Relaxed structures: Pnma NiSi(011) on Fm-3m Cu(111)

2 cells of NiSi(011) on 12 of Cu(111), with [100] along [10-1]; the film is strained by +1.1% and −1.2% in the plane and +0.4% along its normal. The learned potential PET-MAD placed the film on the substrate, for up to three pairs of terminations. DFT then relaxed up to 6 Å on each side of the interface, with the rest of the substrate held and the rest of the film rigid, and the same atoms of each slab alone.

The interface (72 Cu, 40 Ni and 40 Si atoms), relaxed in r2SCAN+rVV10:
152
Lattice="-5.0479 0 0 0 -13.1148 0 0 0 38.4" pbc="T T F"
Cu -3.785 -12.391 6.746
Cu -1.261 -12.391 6.746
Cu -5.047 -10.205 6.746
Cu -2.523 -10.205 6.746
Cu -3.785 -8.019 6.746
Cu -1.261 -8.019 6.746
Cu -5.047 -5.834 6.746
Cu -2.523 -5.834 6.746
Cu -3.785 -3.648 6.746
Cu -1.261 -3.648 6.746
Cu -5.047 -1.462 6.746
Cu -2.523 -1.462 6.746
Cu -2.524 -11.663 8.774
Cu 0 -11.663 8.774
Cu -3.786 -9.477 8.774
Cu -1.262 -9.477 8.774
Cu -2.524 -7.291 8.774
Cu 0 -7.291 8.774
Cu -3.786 -5.106 8.774
Cu -1.262 -5.106 8.774
Cu -2.524 -2.92 8.774
Cu 0 -2.92 8.774
Cu -3.786 -0.734 8.774
Cu -1.262 -0.734 8.774
Cu -5.043 -13.113 10.806
Cu -2.519 -13.113 10.806
Cu -3.781 -10.927 10.806
Cu -1.257 -10.927 10.806
Cu -5.043 -8.741 10.806
Cu -2.519 -8.741 10.806
Cu -3.781 -6.555 10.806
Cu -1.257 -6.555 10.806
Cu -5.043 -4.369 10.806
Cu -2.519 -4.369 10.806
Cu -3.781 -2.184 10.806
Cu -1.257 -2.184 10.806
Cu -5.015 -10.204 12.839
Cu -3.782 -8.002 12.847
Cu -1.247 -8.015 12.835
Cu -2.52 -1.461 12.847
Cu -3.759 -12.365 12.854
Cu -1.236 -12.38 12.886
Cu -2.495 -10.2 12.869
Cu -2.535 -5.801 12.855
Cu -0.022 -5.818 12.883
Cu -3.804 -3.63 12.862
Cu -1.285 -3.647 12.877
Cu -0.006 -1.451 12.858
Cu -2.471 -7.27 14.824
Cu -3.79 -0.687 14.846
Cu -4.998 -11.622 14.943
Cu -3.726 -9.457 14.894
Cu -1.167 -9.494 14.877
Cu -0.008 -7.291 14.925
Cu -3.825 -5.07 14.917
Cu -2.564 -2.916 14.945
Cu -0.081 -2.93 14.908
Cu -1.302 -0.755 14.925
Cu -2.457 -11.65 14.976
Cu -1.295 -5.114 15.018
Cu -2.315 -8.68 16.796
Cu -3.632 -6.613 16.797
Cu -3.967 -2.08 16.802
Cu -0.119 -13.104 16.861
Cu -2.561 -13.074 17.05
Cu -3.698 -10.864 17.029
Cu -4.935 -8.723 16.991
Cu -2.58 -4.355 17.035
Cu -0.057 -4.298 17.092
Cu -1.176 -10.883 17.159
Cu -1.402 -2.149 17.181
Cu -1.136 -6.527 17.305
Si -4.115 -12.445 18.746
Si -3.335 -9.177 18.733
Si -4.153 -5.782 18.765
Si -3.224 -2.719 18.775
Ni -4.983 -1.339 19.343
Ni -2.414 -11.161 19.437
Ni -5.022 -7.834 19.416
Ni -4.945 -10.512 19.65
Ni -2.496 -7.231 19.594
Ni -2.365 -4.637 19.565
Ni -2.473 -0.709 19.64
Ni -4.906 -3.943 19.79
Si -0.834 -12.494 20.44
Si -1.543 -9.184 20.438
Si -0.812 -5.966 20.503
Si -1.504 -2.611 20.502
Si -3.392 -10.826 21.437
Si -4.009 -7.557 21.421
Si -4.027 -1.001 21.401
Si -3.37 -4.256 21.522
Ni -2.404 -12.769 22.226
Ni -5.014 -9.487 22.233
Ni -2.4 -6.207 22.244
Ni -5.008 -2.917 22.262
Ni -4.929 -12.219 22.567
Ni -2.483 -8.938 22.573
Ni -4.927 -5.667 22.609
Ni -2.478 -2.357 22.6
Si -1.53 -10.881 23.342
Si -0.833 -7.611 23.351
Si -1.522 -4.312 23.365
Si -0.824 -1.03 23.355
Si -3.345 -12.543 24.329
Si -4.058 -9.263 24.329
Si -3.345 -5.986 24.329
Si -4.058 -2.705 24.329
Ni -5.001 -11.22 25.108
Ni -2.401 -7.941 25.112
Ni -5.001 -4.663 25.108
Ni -2.401 -1.384 25.112
Ni -2.479 -10.644 25.452
Ni -4.924 -7.369 25.456
Ni -2.479 -4.087 25.452
Ni -4.924 -0.812 25.456
Si -1.529 -12.6 26.235
Si -0.825 -9.323 26.236
Si -1.529 -6.043 26.235
Si -0.825 -2.766 26.236
Si -4.048 -10.947 27.185
Si -3.355 -7.669 27.186
Si -4.048 -4.389 27.185
Si -3.355 -1.111 27.186
Ni -4.992 -12.887 27.966
Ni -2.41 -9.608 27.969
Ni -4.992 -6.329 27.966
Ni -2.41 -3.051 27.969
Ni -2.491 -12.331 28.294
Ni -4.911 -9.053 28.295
Ni -2.491 -5.773 28.294
Ni -4.911 -2.496 28.295
Si -0.846 -10.997 29.038
Si -1.509 -7.716 29.037
Si -0.846 -4.44 29.038
Si -1.509 -1.159 29.037
Si -4.04 -12.498 30.1
Si -3.363 -9.221 30.098
Si -4.04 -5.941 30.1
Si -3.363 -2.664 30.098
Ni -2.373 -11.169 30.796
Ni -5.028 -7.889 30.792
Ni -2.373 -4.612 30.796
Ni -5.028 -1.332 30.792
Ni -4.96 -10.547 31.029
Ni -2.444 -7.266 31.031
Ni -4.96 -3.99 31.029
Ni -2.444 -0.709 31.031
Si -0.777 -12.513 31.76
Si -1.575 -9.232 31.754
Si -0.777 -5.955 31.76
Si -1.575 -2.674 31.754

The strained slab of Pnma NiSi(011) alone (40 Ni and 40 Si atoms), relaxed in r2SCAN+rVV10:
80
Lattice="-5.0479 0 0 0 -13.1148 0 0 0 26.88" pbc="T T F"
Si -4.102 -12.562 6.874
Si -3.295 -9.284 6.873
Si -4.102 -6.005 6.874
Si -3.295 -2.727 6.873
Ni -2.435 -11.241 7.661
Ni -4.962 -7.963 7.662
Ni -2.435 -4.684 7.661
Ni -4.962 -1.405 7.662
Ni -4.897 -10.613 7.884
Ni -2.499 -7.334 7.883
Ni -4.897 -4.055 7.884
Ni -2.499 -0.776 7.883
Si -0.828 -12.561 8.6
Si -1.521 -9.282 8.6
Si -0.828 -6.003 8.6
Si -1.521 -2.724 8.6
Si -3.376 -10.798 9.639
Si -4.021 -7.519 9.639
Si -3.376 -4.24 9.639
Si -4.021 -0.962 9.639
Ni -2.39 -12.737 10.409
Ni -5.007 -9.458 10.408
Ni -2.39 -6.179 10.408
Ni -5.007 -2.9 10.408
Ni -4.928 -12.179 10.737
Ni -2.469 -8.9 10.738
Ni -4.928 -5.622 10.737
Ni -2.469 -2.343 10.738
Si -1.523 -10.844 11.514
Si -0.825 -7.564 11.516
Si -1.523 -4.286 11.514
Si -0.825 -1.007 11.516
Si -3.342 -12.479 12.488
Si -4.055 -9.198 12.487
Si -3.342 -5.921 12.488
Si -4.055 -2.641 12.487
Ni -4.998 -11.156 13.266
Ni -2.398 -7.876 13.271
Ni -4.998 -4.598 13.266
Ni -2.398 -1.319 13.271
Ni -2.476 -10.58 13.61
Ni -4.921 -7.305 13.614
Ni -2.476 -4.022 13.61
Ni -4.921 -0.747 13.614
Si -1.526 -12.536 14.393
Si -0.822 -9.258 14.394
Si -1.526 -5.978 14.393
Si -0.822 -2.701 14.394
Si -4.045 -10.882 15.343
Si -3.352 -7.604 15.344
Si -4.045 -4.325 15.343
Si -3.352 -1.047 15.344
Ni -4.989 -12.822 16.124
Ni -2.407 -9.544 16.128
Ni -4.989 -6.265 16.124
Ni -2.407 -2.987 16.128
Ni -2.489 -12.266 16.452
Ni -4.908 -8.989 16.453
Ni -2.489 -5.709 16.452
Ni -4.908 -2.432 16.453
Si -0.843 -10.933 17.196
Si -1.506 -7.652 17.196
Si -0.843 -4.375 17.196
Si -1.506 -1.095 17.196
Si -4.037 -12.433 18.258
Si -3.361 -9.157 18.256
Si -4.037 -5.876 18.258
Si -3.361 -2.599 18.256
Ni -2.371 -11.105 18.954
Ni -5.025 -7.825 18.95
Ni -2.371 -4.548 18.954
Ni -5.025 -1.267 18.95
Ni -4.957 -10.482 19.187
Ni -2.441 -7.202 19.189
Ni -4.957 -3.925 19.187
Ni -2.441 -0.644 19.189
Si -0.774 -12.448 19.919
Si -1.572 -9.167 19.912
Si -0.774 -5.891 19.919
Si -1.572 -2.61 19.912
